Relaxed surfaces of NbO6Li7 (P1)

Miller indices refer to the conventional cell with roughly a = 5.4 Å, b = 5.4 Å, c = 5.9 Å, alpha = 62.9°, beta = 117.1°, gamma = 120.0°. A slab's termination, or an adsorbate's site, needn't be the most stable one. Unless it was free, the lattice is the bulk crystal's, which may come from another functional.

A (001) slab (21 Li, 3 Nb and 18 O atoms), relaxed in r2SCAN with the first 14 atoms held:
42
Lattice="5.3032 0 0 -2.6353 4.692 0 0 0 28.5892" pbc="T T F"
Li 3.605 3.019 12.405
Li 1.302 1.427 12.479
O -0.526 1.729 13.097
O 1.904 3.118 13.081
O -0.676 4.48 13.112
Li 0.086 0.044 14.042
Nb 0.289 3.163 14.222
Li 3.018 1.491 14.297
O 1.172 1.687 15.285
O 1.137 4.568 15.441
O -1.252 3.036 15.551
Li 1.853 0.199 16.158
Li -0.426 1.37 16.163
Li 2.208 2.982 16.184
Li 0.823 1.523 7.383
Li 1.073 4.522 7.414
O 1.956 0.202 8.099
O 4.42 1.483 8.08
O 1.797 2.959 8.158
Li -0.056 3.19 9.045
Nb 2.801 1.608 9.153
Li -2.479 4.619 9.197
O 3.664 0.141 10.303
O -1.645 3.017 10.438
O 1.263 1.5 10.575
Li -0.575 1.452 11.091
Li 1.743 3.325 11.063
Li -0.597 4.519 11.073
Li -1.219 2.98 17.436
Li 1.099 4.572 17.379
O -0.544 1.364 18.182
O 2.279 3.28 18.17
O -0.582 4.603 18.188
Li 2.884 1.568 19.075
Li 0.476 3.012 19.209
Nb 0.402 0.021 19.252
O 1.261 1.487 20.425
O -1.386 3.304 20.532
O 1.514 4.69 20.577
Li 2.366 0.027 21.077
Li -0.549 1.731 21.079
Li 2.161 3.009 21.125
